Relaxed structures from a DFT study of an adlayer of CH3 on Al-terminated RuAl(100)

They can include metastable forms and reference structures, such as a clean host or a free molecule. Learned potentials proposed many of the starting structures, and made any amorphous part.

A slab (Al48C12H36Ru36), relaxed in rev-vdW-DF2 with the first 48 atoms held:
132
Lattice="10.7907 0 0 -4.1503 9.9606 0 0 0 25" pbc="T T F"
Al 0 0 6
Al 4.15 0.83 6
Al 8.3 1.66 6
Al 1.66 2.49 6
Al 5.81 3.32 6
Al -0.83 4.15 6
Al 3.32 4.98 6
Al 7.471 5.81 6
Al 0.83 6.64 6
Al 4.98 7.471 6
Al -1.66 8.3 6
Al 2.49 9.131 6
Ru 2.075 0.415 7.496
Ru 6.225 1.245 7.496
Ru -0.415 2.075 7.496
Ru 3.735 2.905 7.496
Ru 7.886 3.735 7.496
Ru 1.245 4.565 7.496
Ru 5.395 5.395 7.496
Ru -1.245 6.225 7.496
Ru 2.905 7.056 7.496
Ru 7.055 7.886 7.496
Ru 0.415 8.716 7.496
Ru 4.565 9.546 7.496
Al 0 0 8.993
Al 4.15 0.83 8.993
Al 8.3 1.66 8.993
Al 1.66 2.49 8.993
Al 5.81 3.32 8.993
Al -0.83 4.15 8.993
Al 3.32 4.98 8.993
Al 7.471 5.81 8.993
Al 0.83 6.64 8.993
Al 4.98 7.471 8.993
Al -1.66 8.3 8.993
Al 2.49 9.131 8.993
Ru 2.075 0.415 10.489
Ru 6.225 1.245 10.489
Ru -0.415 2.075 10.489
Ru 3.735 2.905 10.489
Ru 7.886 3.735 10.489
Ru 1.245 4.565 10.489
Ru 5.395 5.395 10.489
Ru -1.245 6.225 10.489
Ru 2.905 7.056 10.489
Ru 7.055 7.886 10.489
Ru 0.415 8.716 10.489
Ru 4.565 9.546 10.489
Al -1.655 8.231 11.949
Al 10.764 0.012 11.969
Al 4.168 0.828 11.966
Al 8.274 1.645 11.968
Al 1.657 2.514 11.965
Al 5.857 3.335 11.964
Al -0.785 4.191 12.013
Al 3.266 5 12.017
Al 7.486 5.814 12.012
Al 0.846 6.605 12.035
Al 4.97 7.474 11.998
Al 2.469 9.129 12.007
Ru 2.1 0.294 13.394
Ru -0.494 2.096 13.45
Ru 3.825 2.941 13.429
Ru 6.202 1.272 13.491
Ru 7.925 3.713 13.495
Ru 5.389 5.398 13.472
Ru -1.228 6.238 13.544
Ru 2.901 7.084 13.528
Ru 7.051 7.929 13.49
Ru 0.367 8.714 13.507
Ru 4.552 9.56 13.492
Ru 1.255 4.508 13.759
Al 1.721 2.276 14.598
Al 0.016 0.05 14.98
Al 4.097 0.859 14.994
Al 5.896 3.342 15.037
Al 7.43 5.837 14.961
Al 4.988 7.526 15.023
Al 2.431 9.176 14.999
Al 8.275 1.614 15.067
Al -0.981 4.229 15.124
Al 3.452 5.069 15.069
Al 0.856 6.694 15.101
Al -1.683 8.251 15.09
C 1.415 3.695 15.962
H 0.679 2.946 16.318
H 2.394 3.317 16.309
H 1.248 4.55 16.608
C 0.379 0.403 16.915
C 3.622 1.372 16.882
C 7.166 6.096 16.908
C 1.984 9.536 16.904
H 6.032 0.652 17.028
C 8.472 1.431 17.045
C 6.159 3.273 17.013
C 4.673 7.843 16.964
H 1.442 0.288 17.096
H 2.556 1.518 17.075
H 4.11 2.321 17.104
C -1.094 4.32 17.142
C 3.643 4.993 17.074
C 1.066 6.734 17.104
H 7.087 7.167 17.065
C -1.634 8.216 17.086
H 4.613 8.919 17.107
H 1.015 9.097 17.136
H 0.086 1.403 17.247
H 7.194 3.524 17.232
H 6.224 5.645 17.206
H 8.875 0.458 17.304
H 2.05 7.14 17.334
H 3.704 7.441 17.258
H 9.178 2.162 17.433
H 5.969 2.284 17.427
H -0.915 5.358 17.439
H 4.551 5.498 17.397
H -1.42 7.195 17.405
H 3.664 3.982 17.491
H 8.707 4.055 17.506
H -0.864 8.876 17.497
H 3.969 0.662 17.64
H 7.555 1.544 17.609
H 5.54 3.965 17.573
H 2.821 5.499 17.573
H 7.944 5.717 17.564
H 0.355 7.407 17.572
H -2.573 8.486 17.564
H 2.708 9.183 17.643
H 6.508 9.649 17.575
H -0.385 3.706 17.714
H 0.967 5.795 17.66
H 5.411 7.455 17.667

A slab (Al48C14H42Ru36), relaxed in rev-vdW-DF2 with the first 48 atoms held:
140
Lattice="10.7907 0 0 -4.1503 9.9606 0 0 0 25" pbc="T T F"
Al 0 0 6
Al 4.15 0.83 6
Al 8.3 1.66 6
Al 1.66 2.49 6
Al 5.81 3.32 6
Al -0.83 4.15 6
Al 3.32 4.98 6
Al 7.471 5.81 6
Al 0.83 6.64 6
Al 4.98 7.471 6
Al -1.66 8.3 6
Al 2.49 9.131 6
Ru 2.075 0.415 7.496
Ru 6.225 1.245 7.496
Ru -0.415 2.075 7.496
Ru 3.735 2.905 7.496
Ru 7.886 3.735 7.496
Ru 1.245 4.565 7.496
Ru 5.395 5.395 7.496
Ru -1.245 6.225 7.496
Ru 2.905 7.056 7.496
Ru 7.055 7.886 7.496
Ru 0.415 8.716 7.496
Ru 4.565 9.546 7.496
Al 0 0 8.993
Al 4.15 0.83 8.993
Al 8.3 1.66 8.993
Al 1.66 2.49 8.993
Al 5.81 3.32 8.993
Al -0.83 4.15 8.993
Al 3.32 4.98 8.993
Al 7.471 5.81 8.993
Al 0.83 6.64 8.993
Al 4.98 7.471 8.993
Al -1.66 8.3 8.993
Al 2.49 9.131 8.993
Ru 2.075 0.415 10.489
Ru 6.225 1.245 10.489
Ru -0.415 2.075 10.489
Ru 3.735 2.905 10.489
Ru 7.886 3.735 10.489
Ru 1.245 4.565 10.489
Ru 5.395 5.395 10.489
Ru -1.245 6.225 10.489
Ru 2.905 7.056 10.489
Ru 7.055 7.886 10.489
Ru 0.415 8.716 10.489
Ru 4.565 9.546 10.489
Al 4.163 0.839 11.905
Al 1.683 2.503 11.943
Al 6.633 9.942 11.921
Al 8.277 1.707 11.995
Al -0.871 4.169 11.964
Al 3.398 4.983 12.026
Al 0.838 6.667 11.98
Al 4.988 7.403 12.029
Al -1.648 8.32 11.953
Al 2.45 9.092 11.968
Al 5.83 3.359 12.061
Al 7.432 5.746 12.051
Ru -0.406 2.053 13.401
Ru 1.287 4.583 13.429
Ru 4.479 9.525 13.421
Ru 2.17 0.458 13.467
Ru 6.171 1.172 13.498
Ru -1.262 6.299 13.463
Ru 7.082 7.901 13.465
Ru 0.383 8.75 13.55
Ru 3.733 2.861 13.585
Ru 2.897 7.058 13.551
Ru 7.907 3.707 13.762
Ru 5.434 5.363 13.78
C 4.177 0.811 14.207
Al 6.623 9.957 14.611
Al -0.709 4.199 14.655
Al 1.551 2.528 14.816
Al 8.382 1.486 14.999
Al 0.779 6.588 14.985
Al 4.975 7.6 15.023
Al -1.682 8.408 15.01
Al 5.774 3.058 15.072
Al 3.171 5.034 15.066
Al 7.585 6.065 15.11
Al 2.459 9.05 15.061
H 3.644 2.964 15.226
H 0.362 8.618 15.186
H 4.189 0.815 15.302
C 5.597 5.056 15.972
C 8.606 3.922 16.087
H -1.238 3.426 16.429
H 4.856 4.384 16.421
H 6.521 4.688 16.439
H 8.659 4.906 16.571
H 5.388 5.956 16.551
H 0.782 1.543 16.73
H 7.88 3.354 16.672
H 3.057 0.231 16.758
C 5.579 2.313 16.933
H 2.416 2.411 16.862
C -1.654 9.253 16.887
C 8.735 1.249 16.977
H 5.892 1.279 17.047
C 0.403 6.428 16.951
C 5.067 7.95 17.024
C 2.055 9.069 17.029
C 2.987 4.909 17.089
C 7.8 6.575 17.113
H -2.72 9.434 17.098
H 8.827 0.195 17.227
H 4.502 2.334 17.176
H -0.068 5.458 17.193
H 5.862 8.691 17.205
H 0.997 9.307 17.209
H 9.676 1.722 17.295
C 1.443 2.18 17.334
H -0.291 7.208 17.263
H 7.401 7.562 17.346
H 1.955 4.753 17.396
H 2.218 8.059 17.421
H 4.135 8.399 17.367
H 3.307 5.875 17.514
H -1.952 6.572 17.456
H 7.957 1.658 17.638
H 0.923 3.095 17.637
H 3.576 4.137 17.609
H 1.272 6.521 17.603
H 2.657 9.745 17.645
H 6.068 2.9 17.729
H 5.274 7.14 17.738
H -1.217 8.646 17.689
H 7.265 5.875 17.777
Al 1.954 0.881 18.817
H 4.532 0.702 19.186
H 6.156 9.936 19.177
C 3.674 1.121 19.732
C -3.686 9.95 19.732
H 3.896 2.189 19.897
H -3.431 8.906 19.984
H 0.272 0.502 20.69
H 3.644 0.636 20.721

A slab (Al48C14H42Ru36), relaxed in rev-vdW-DF2 with the first 48 atoms held:
140
Lattice="10.7907 0 0 -4.1503 9.9606 0 0 0 25" pbc="T T F"
Al 0 0 6
Al 4.15 0.83 6
Al 8.3 1.66 6
Al 1.66 2.49 6
Al 5.81 3.32 6
Al -0.83 4.15 6
Al 3.32 4.98 6
Al 7.471 5.81 6
Al 0.83 6.64 6
Al 4.98 7.471 6
Al -1.66 8.3 6
Al 2.49 9.131 6
Ru 2.075 0.415 7.496
Ru 6.225 1.245 7.496
Ru -0.415 2.075 7.496
Ru 3.735 2.905 7.496
Ru 7.886 3.735 7.496
Ru 1.245 4.565 7.496
Ru 5.395 5.395 7.496
Ru -1.245 6.225 7.496
Ru 2.905 7.056 7.496
Ru 7.055 7.886 7.496
Ru 0.415 8.716 7.496
Ru 4.565 9.546 7.496
Al 0 0 8.993
Al 4.15 0.83 8.993
Al 8.3 1.66 8.993
Al 1.66 2.49 8.993
Al 5.81 3.32 8.993
Al -0.83 4.15 8.993
Al 3.32 4.98 8.993
Al 7.471 5.81 8.993
Al 0.83 6.64 8.993
Al 4.98 7.471 8.993
Al -1.66 8.3 8.993
Al 2.49 9.131 8.993
Ru 2.075 0.415 10.489
Ru 6.225 1.245 10.489
Ru -0.415 2.075 10.489
Ru 3.735 2.905 10.489
Ru 7.886 3.735 10.489
Ru 1.245 4.565 10.489
Ru 5.395 5.395 10.489
Ru -1.245 6.225 10.489
Ru 2.905 7.056 10.489
Ru 7.055 7.886 10.489
Ru 0.415 8.716 10.489
Ru 4.565 9.546 10.489
Al 4.135 0.815 11.91
Al 1.606 2.511 11.911
Al 2.498 9.099 11.906
Al -4.052 9.929 11.945
Al 8.259 1.711 11.956
Al 5.797 3.372 12.023
Al -0.892 4.179 11.968
Al 3.405 4.936 11.994
Al 0.799 6.69 11.996
Al 5.023 7.385 11.994
Al -1.671 8.296 12.02
Al 7.492 5.781 12.087
Ru 6.17 1.223 13.387
Ru -0.46 1.986 13.402
Ru 1.28 4.595 13.389
Ru 4.656 9.522 13.357
Ru 3.594 2.808 13.471
Ru 2.941 6.982 13.461
Ru 2.124 0.607 13.564
Ru 7.042 7.89 13.563
Ru 0.406 8.816 13.563
Ru 7.813 3.699 13.703
Ru 5.409 5.351 13.739
Ru -1.133 6.25 13.735
Al -0.803 4.007 14.591
Al 2.681 9.093 14.602
Al 0.035 0.016 14.874
Al 8.274 1.47 14.896
Al -1.754 8.508 14.887
C 5.221 0.335 14.994
Al 1.431 2.591 14.979
Al 5.575 2.976 15.005
Al 3.213 4.893 15.014
Al 4.921 7.577 15.038
Al 1.142 6.894 15.082
H 0.1 8.499 15.117
Al 7.547 6.088 15.197
H 4.313 0.816 15.372
C 5.544 5.161 15.908
C -0.425 5.625 15.903
C 8.143 3.612 15.975
H 1.535 9.949 15.96
H 0.622 5.397 16.185
H 6.27 4.478 16.348
H 9.031 3.119 16.418
H -0.862 4.726 16.385
H 5.771 6.09 16.436
H 7.353 3.072 16.503
H 8.143 4.577 16.499
H 4.658 4.893 16.496
Al 2.022 0.664 16.736
H -0.765 6.322 16.662
H -1.253 7.678 16.737
H 9.863 0.022 16.824
C 7.944 0.954 16.838
H -0.39 2.186 16.91
C 0.601 2.646 16.953
C 5.205 2.55 16.963
C 2.741 4.682 17.043
C 1.531 7.522 17.008
C -1.271 8.747 16.965
C -4.013 9.798 17.02
H 3.717 9.836 16.997
H 4.19 2.898 17.149
H 0.48 3.723 17.076
C 4.69 7.601 17.078
H 6.888 8.726 17.149
H 6.985 1.359 17.159
H 5.19 1.489 17.227
H 1.708 8.599 17.173
H -0.237 9.031 17.16
H 2.663 3.618 17.276
H 1.794 5.117 17.379
C 7.762 6.265 17.355
H 4.101 6.724 17.351
H 2.424 7.042 17.392
H 4.168 8.448 17.527
H 8.672 1.321 17.58
H 5.822 3.058 17.726
H 0.72 7.254 17.704
H 7.506 7.266 17.715
H 5.617 7.506 17.653
H 3.474 5.079 17.763
H -2.061 6.046 17.832
H 1.032 2.373 17.925
H 7.053 5.592 17.865
H -1.8 8.722 17.929
H 0.224 0.299 18.021
C 2.818 1.155 18.526
H 3.787 0.673 18.717
H 2.93 2.219 18.773
H 2.107 0.729 19.262

A slab (Al48C14H42Ru36), relaxed in rev-vdW-DF2 with the first 48 atoms held:
140
Lattice="10.7907 0 0 -4.1503 9.9606 0 0 0 25" pbc="T T F"
Al 0 0 6
Al 4.15 0.83 6
Al 8.3 1.66 6
Al 1.66 2.49 6
Al 5.81 3.32 6
Al -0.83 4.15 6
Al 3.32 4.98 6
Al 7.471 5.81 6
Al 0.83 6.64 6
Al 4.98 7.471 6
Al -1.66 8.3 6
Al 2.49 9.131 6
Ru 2.075 0.415 7.496
Ru 6.225 1.245 7.496
Ru -0.415 2.075 7.496
Ru 3.735 2.905 7.496
Ru 7.886 3.735 7.496
Ru 1.245 4.565 7.496
Ru 5.395 5.395 7.496
Ru -1.245 6.225 7.496
Ru 2.905 7.056 7.496
Ru 7.055 7.886 7.496
Ru 0.415 8.716 7.496
Ru 4.565 9.546 7.496
Al 0 0 8.993
Al 4.15 0.83 8.993
Al 8.3 1.66 8.993
Al 1.66 2.49 8.993
Al 5.81 3.32 8.993
Al -0.83 4.15 8.993
Al 3.32 4.98 8.993
Al 7.471 5.81 8.993
Al 0.83 6.64 8.993
Al 4.98 7.471 8.993
Al -1.66 8.3 8.993
Al 2.49 9.131 8.993
Ru 2.075 0.415 10.489
Ru 6.225 1.245 10.489
Ru -0.415 2.075 10.489
Ru 3.735 2.905 10.489
Ru 7.886 3.735 10.489
Ru 1.245 4.565 10.489
Ru 5.395 5.395 10.489
Ru -1.245 6.225 10.489
Ru 2.905 7.056 10.489
Ru 7.055 7.886 10.489
Ru 0.415 8.716 10.489
Ru 4.565 9.546 10.489
Al 4.152 0.832 11.909
Al 1.612 2.515 11.919
Al 2.502 9.112 11.902
Al -4.051 9.936 11.936
Al 8.24 1.718 11.973
Al 5.805 3.356 12.038
Al -0.89 4.177 11.971
Al 3.405 4.928 11.989
Al 0.773 6.69 11.996
Al 5.017 7.391 11.995
Al -1.668 8.289 12.013
Al 7.484 5.774 12.092
Ru 6.167 1.196 13.442
Ru -0.457 1.986 13.41
Ru 1.28 4.613 13.396
Ru 2.919 6.975 13.438
Ru 4.667 9.546 13.355
Ru 2.142 0.584 13.527
Ru 3.617 2.817 13.478
Ru 7.046 7.901 13.541
Ru 0.41 8.825 13.483
Ru 7.824 3.701 13.706
Ru 5.389 5.355 13.754
Ru -1.166 6.244 13.779
Al -0.773 4.01 14.597
Al 2.696 9.066 14.577
Al 0.077 0.013 14.857
Al 1.483 2.579 14.927
Al -1.707 8.482 14.875
Al 8.295 1.463 14.952
Al 5.63 3.035 15.005
Al 3.166 4.912 15.034
Al 1.027 6.897 15.022
Al 4.917 7.582 14.981
C 5.21 0.274 15.126
H 0.248 9.263 15.133
Al 7.469 6.119 15.193
H 4.438 0.977 15.459
C 5.458 5.15 15.943
C 8.083 3.661 15.954
C -0.589 5.586 15.972
H 1.564 9.943 16.082
H 8.97 3.176 16.402
H -0.714 4.558 16.382
H 6.296 4.637 16.414
H 0.407 5.718 16.421
H 7.293 3.142 16.511
H 4.638 4.63 16.451
H 8.119 4.633 16.456
H 5.416 6.084 16.503
Al 2.05 0.713 16.736
H -1.272 6.094 16.655
H -0.934 7.712 16.718
H 9.951 0.06 16.777
H -0.319 2.253 16.838
C 5.218 2.527 16.946
C 0.707 2.621 16.919
H 0.702 3.709 16.944
C -1.196 8.756 16.907
C 8.122 1.083 16.968
H 4.128 2.608 17.008
C 1.434 7.483 16.98
C 4.479 7.807 16.962
H 3.592 8.437 17.042
C -3.936 9.806 17.006
C 2.756 4.738 17.069
H 6.97 8.73 17.111
H 1.62 8.547 17.193
H -0.234 9.196 17.17
H 8.186 0.046 17.291
H 7.144 1.431 17.305
H 5.425 1.505 17.274
C 7.529 6.402 17.32
H 2.327 6.97 17.311
H 2.85 3.7 17.398
H 1.759 5.053 17.393
H 4.188 6.886 17.477
H 8.841 1.631 17.599
H 6.688 7.045 17.602
H 5.23 8.276 17.601
H 5.609 3.191 17.737
H 3.443 5.307 17.713
H 0.645 7.196 17.692
H -2.385 6.841 17.809
H -1.789 8.684 17.828
H 1.056 2.387 17.934
H 7.339 5.467 17.878
H 0.261 0.283 18.02
C 2.853 1.131 18.544
H 3.841 0.683 18.72
H 2.925 2.19 18.826
H 2.162 0.655 19.268

A slab (Al48C14H42Ru36), relaxed in rev-vdW-DF2 with the first 48 atoms held:
140
Lattice="10.7907 0 0 -4.1503 9.9606 0 0 0 25" pbc="T T F"
Al 0 0 6
Al 4.15 0.83 6
Al 8.3 1.66 6
Al 1.66 2.49 6
Al 5.81 3.32 6
Al -0.83 4.15 6
Al 3.32 4.98 6
Al 7.471 5.81 6
Al 0.83 6.64 6
Al 4.98 7.471 6
Al -1.66 8.3 6
Al 2.49 9.131 6
Ru 2.075 0.415 7.496
Ru 6.225 1.245 7.496
Ru -0.415 2.075 7.496
Ru 3.735 2.905 7.496
Ru 7.886 3.735 7.496
Ru 1.245 4.565 7.496
Ru 5.395 5.395 7.496
Ru -1.245 6.225 7.496
Ru 2.905 7.056 7.496
Ru 7.055 7.886 7.496
Ru 0.415 8.716 7.496
Ru 4.565 9.546 7.496
Al 0 0 8.993
Al 4.15 0.83 8.993
Al 8.3 1.66 8.993
Al 1.66 2.49 8.993
Al 5.81 3.32 8.993
Al -0.83 4.15 8.993
Al 3.32 4.98 8.993
Al 7.471 5.81 8.993
Al 0.83 6.64 8.993
Al 4.98 7.471 8.993
Al -1.66 8.3 8.993
Al 2.49 9.131 8.993
Ru 2.075 0.415 10.489
Ru 6.225 1.245 10.489
Ru -0.415 2.075 10.489
Ru 3.735 2.905 10.489
Ru 7.886 3.735 10.489
Ru 1.245 4.565 10.489
Ru 5.395 5.395 10.489
Ru -1.245 6.225 10.489
Ru 2.905 7.056 10.489
Ru 7.055 7.886 10.489
Ru 0.415 8.716 10.489
Ru 4.565 9.546 10.489
Al 5.77 3.332 11.909
Al 3.332 4.951 11.948
Al 2.478 9.136 11.931
Al 4.124 0.838 12.008
Al 8.271 1.662 11.979
Al 1.699 2.444 11.989
Al -0.892 4.163 11.959
Al 7.511 5.841 12.035
Al 0.78 6.667 12.011
Al 5.07 7.519 11.982
Al -4.137 9.93 11.999
Al -1.628 8.276 12.051
Ru -0.441 2.017 13.439
Ru 1.231 4.526 13.366
Ru 2.981 7.13 13.354
Ru 6.195 1.226 13.503
Ru 7.671 3.7 13.547
Ru 5.358 5.473 13.463
Ru 4.529 9.567 13.527
Ru 2.092 0.432 13.558
Ru 7.111 7.924 13.565
Ru 0.446 8.742 13.568
Ru 3.845 2.963 13.666
Ru -1.231 6.165 13.776
C 5.828 2.874 14.476
H 6.41 4.559 14.499
Al -0.882 3.977 14.665
Al 3.22 5.122 14.747
Al 1.05 6.611 14.861
Al 8.315 1.632 15.032
Al 1.587 2.497 14.997
Al 5.014 7.561 15.017
Al 0.01 0.006 15.068
Al 4.118 0.844 15.123
Al 7.36 5.971 15.102
Al -1.614 8.379 15.121
Al 2.485 9.162 15.066
H 3.626 3.267 15.289
H 5.854 3.069 15.555
C -0.959 5.56 16.075
H -1.054 4.519 16.511
H -0.028 5.874 16.558
C 2.204 6.095 16.598
H 2.929 5.242 16.741
H -1.733 6.064 16.651
H 2.796 6.981 16.821
C 1.15 3.002 16.899
C 7.011 5.217 16.942
C 4.251 1.422 17.029
C 8.139 1.913 16.995
H 5.932 5.009 17.015
C 5.127 7.536 17.017
C 0.215 0.138 17.052
H 0.11 2.691 17.081
H 1.196 4.079 17.07
H 7.549 4.269 17.064
C -1.437 8.293 17.123
C 2.224 9.157 17.055
H 5.193 1.975 17.174
H 1.163 0.636 17.279
H 3.445 2.127 17.259
H 7.144 2.295 17.262
H 6.176 7.443 17.304
H 1.27 8.677 17.315
H 6.304 0.229 17.402
H 8.872 2.623 17.413
H -0.497 7.821 17.448
H 4.788 8.491 17.43
H 8.275 0.972 17.543
H 1.564 5.918 17.48
H 4.591 6.725 17.525
H 6.907 9.113 17.514
H 10.212 0.696 17.558
H -2.258 7.75 17.62
H -1.447 9.299 17.556
H 1.734 2.534 17.702
H 3.006 8.681 17.655
H 4.226 0.632 17.788
H 7.303 5.893 17.765
H 4.279 3.938 18.638
H 3.804 5.499 19.369
C 4.423 4.599 19.51
H 7.263 2.558 19.79
H 8.599 3.732 19.805
Al 6.329 5.003 19.839
H 6.27 7.618 19.84
H -2.848 7.047 20.061
C 7.586 3.53 20.191
C 6.889 6.835 20.305
H 4.002 4.05 20.371
H 7.694 3.407 21.284
H 6.797 6.968 21.399

A slab (Al48C14H42Ru36), relaxed in rev-vdW-DF2 with the first 48 atoms held:
140
Lattice="10.7907 0 0 -4.1503 9.9606 0 0 0 25" pbc="T T F"
Al 0 0 6
Al 4.15 0.83 6
Al 8.3 1.66 6
Al 1.66 2.49 6
Al 5.81 3.32 6
Al -0.83 4.15 6
Al 3.32 4.98 6
Al 7.471 5.81 6
Al 0.83 6.64 6
Al 4.98 7.471 6
Al -1.66 8.3 6
Al 2.49 9.131 6
Ru 2.075 0.415 7.496
Ru 6.225 1.245 7.496
Ru -0.415 2.075 7.496
Ru 3.735 2.905 7.496
Ru 7.886 3.735 7.496
Ru 1.245 4.565 7.496
Ru 5.395 5.395 7.496
Ru -1.245 6.225 7.496
Ru 2.905 7.056 7.496
Ru 7.055 7.886 7.496
Ru 0.415 8.716 7.496
Ru 4.565 9.546 7.496
Al 0 0 8.993
Al 4.15 0.83 8.993
Al 8.3 1.66 8.993
Al 1.66 2.49 8.993
Al 5.81 3.32 8.993
Al -0.83 4.15 8.993
Al 3.32 4.98 8.993
Al 7.471 5.81 8.993
Al 0.83 6.64 8.993
Al 4.98 7.471 8.993
Al -1.66 8.3 8.993
Al 2.49 9.131 8.993
Ru 2.075 0.415 10.489
Ru 6.225 1.245 10.489
Ru -0.415 2.075 10.489
Ru 3.735 2.905 10.489
Ru 7.886 3.735 10.489
Ru 1.245 4.565 10.489
Ru 5.395 5.395 10.489
Ru -1.245 6.225 10.489
Ru 2.905 7.056 10.489
Ru 7.055 7.886 10.489
Ru 0.415 8.716 10.489
Ru 4.565 9.546 10.489
Al 0.025 0.023 11.988
Al 4.148 0.83 11.982
Al 8.283 1.694 11.992
Al 1.681 2.435 11.967
Al 5.839 3.316 12.006
Al -0.849 4.127 11.964
Al 3.345 5.003 11.988
Al 7.468 5.811 11.983
Al 0.813 6.675 11.993
Al 5.001 7.415 11.967
Al -1.632 8.295 12.006
Al 2.471 9.107 11.964
Ru 1.263 4.518 13.364
Ru 4.583 9.498 13.364
Ru 2.106 0.39 13.515
Ru 6.195 1.173 13.517
Ru -0.4 2.076 13.537
Ru 3.749 2.916 13.521
Ru 5.426 5.37 13.516
Ru -1.274 6.154 13.518
Ru 2.922 7.057 13.539
Ru 7.067 7.898 13.523
Ru 7.965 3.781 13.598
Ru 0.494 8.761 13.6
Al 8.277 1.575 14.803
Al 0.809 6.554 14.805
Al 0.029 0.008 14.855
Al 1.643 2.49 14.866
Al 3.349 4.986 14.853
Al 4.964 7.47 14.87
Al 5.828 3.294 15.003
Al -1.645 8.275 15.004
Al 4.005 0.952 15.108
H -0.54 4.184 15.124
C -1.465 4.78 15.092
Al 7.326 5.933 15.108
H 2.776 9.166 15.133
C 1.85 9.76 15.09
H 8.485 3.757 15.226
H 1.008 8.726 15.225
H 5.804 0.107 16.126
H -1.651 5.091 16.128
Al -0.484 2.093 16.511
H 0.72 4.874 16.47
Al 2.837 7.064 16.515
H 4.087 9.847 16.473
C 8.233 0.946 16.73
C 0.765 5.931 16.736
H 2.621 2.527 16.789
H 5.946 7.513 16.797
H 7.201 1.223 16.928
C 0.255 0.169 16.989
H 1.339 0.223 17.03
C 1.554 2.696 16.988
C 6.093 3.117 16.991
H 3.328 4.079 16.965
C 3.586 5.139 16.985
H 4.67 5.197 17.016
H -0.25 6.249 16.961
C 4.877 7.668 16.996
C -1.387 8.104 16.992
H 6.632 9.07 16.975
C 3.954 0.908 17.154
H 7.128 3.374 17.233
C 7.278 5.883 17.153
H -0.355 8.368 17.241
H 5.93 2.095 17.33
H -1.549 7.081 17.329
H 1.458 3.707 17.371
H 4.77 8.674 17.392
H 3.013 0.51 17.538
H 6.338 5.48 17.537
H 4.737 0.275 17.598
H 4.079 1.893 17.615
H 5.45 3.72 17.636
H 8.063 5.252 17.593
H 7.398 6.867 17.618
H -2.037 8.704 17.634
H 8.714 1.047 17.708
H 1.27 5.995 17.704
H 1.414 2.034 17.852
H 4.742 6.995 17.851
H -0.12 0.468 17.988
H 3.219 5.431 17.988
C -1.035 3.178 18.101
C 2.285 8.151 18.103
H -0.597 4.183 18.167
H 2.717 9.159 18.162
H 8.674 3.264 18.265
H 1.203 8.232 18.266
H -0.638 2.617 18.971
H 2.686 7.597 18.975
